Relaxed surfaces of ZrGe (Pnma)

Miller indices refer to the conventional cell with roughly a = 7.1 Å, b = 3.9 Å, c = 5.4 Å. A slab's termination, or an adsorbate's site, needn't be the most stable one. Unless it was free, the lattice is the bulk crystal's, which may come from another functional.

A (001) slab with H added as an adsorbate (Ge16HZr16), relaxed in RPBE with the first 20 atoms held:
33
Lattice="-7.9352 0 0 -3.9676 -7.1546 0 0 0 24.4719" pbc="T T F"
Ge -6.943 -0.265 6.313
Ge -2.976 -0.265 6.313
Zr -8.927 -2.11 6.453
Zr -4.959 -2.11 6.453
Ge -6.943 -3.971 7.106
Ge -2.976 -3.971 7.106
Zr -8.927 -5.92 7.571
Zr -4.959 -5.92 7.571
Zr -6.943 -1.316 9.002
Zr -2.976 -1.316 9.002
Ge -8.927 -3.254 9.11
Ge -4.959 -3.254 9.11
Ge -8.927 -6.832 10.16
Ge -4.959 -6.832 10.16
Zr -6.943 -4.855 10.205
Zr -2.976 -4.855 10.205
Zr -8.927 -2.3 11.767
Zr -4.959 -2.3 11.767
Ge -6.943 -0.323 11.812
Ge -2.976 -0.323 11.812
Ge -6.943 -3.896 12.874
Ge -2.976 -3.904 12.89
Zr -8.914 -5.849 12.957
Zr -4.973 -5.849 12.957
Zr -6.943 -1.223 14.404
Zr -2.976 -1.237 14.438
Ge -8.907 -3.2 14.803
Ge -4.98 -3.2 14.803
Zr -6.943 -5.05 15.535
Ge -8.935 -6.864 15.639
Ge -4.951 -6.864 15.639
Zr -2.976 -4.955 15.644
H -2.975 -3.63 17.024

A (001) slab with H added as an adsorbate (Ge16HZr16), relaxed in RPBE with the first 20 atoms held:
33
Lattice="-7.9352 0 0 -3.9676 -7.1546 0 0 0 24.4719" pbc="T T F"
Ge -6.943 -0.265 6.313
Ge -2.976 -0.265 6.313
Zr -8.927 -2.11 6.453
Zr -4.959 -2.11 6.453
Ge -6.943 -3.971 7.106
Ge -2.976 -3.971 7.106
Zr -8.927 -5.92 7.571
Zr -4.959 -5.92 7.571
Zr -6.943 -1.316 9.002
Zr -2.976 -1.316 9.002
Ge -8.927 -3.254 9.11
Ge -4.959 -3.254 9.11
Ge -8.927 -6.832 10.16
Ge -4.959 -6.832 10.16
Zr -6.943 -4.855 10.205
Zr -2.976 -4.855 10.205
Zr -8.927 -2.3 11.767
Zr -4.959 -2.3 11.767
Ge -6.943 -0.323 11.812
Ge -2.976 -0.323 11.812
Ge -6.927 -3.915 12.878
Ge -2.992 -3.915 12.878
Zr -4.959 -5.875 13.001
Zr -8.927 -5.847 12.987
Zr -6.991 -1.245 14.405
Zr -2.928 -1.245 14.405
Ge -8.927 -3.228 14.645
Ge -4.959 -3.259 14.897
Ge -8.927 -7.042 15.559
Zr -7.087 -5.04 15.638
Zr -2.832 -5.04 15.638
Ge -4.959 -6.825 15.693
H -8.927 -4.789 16.725
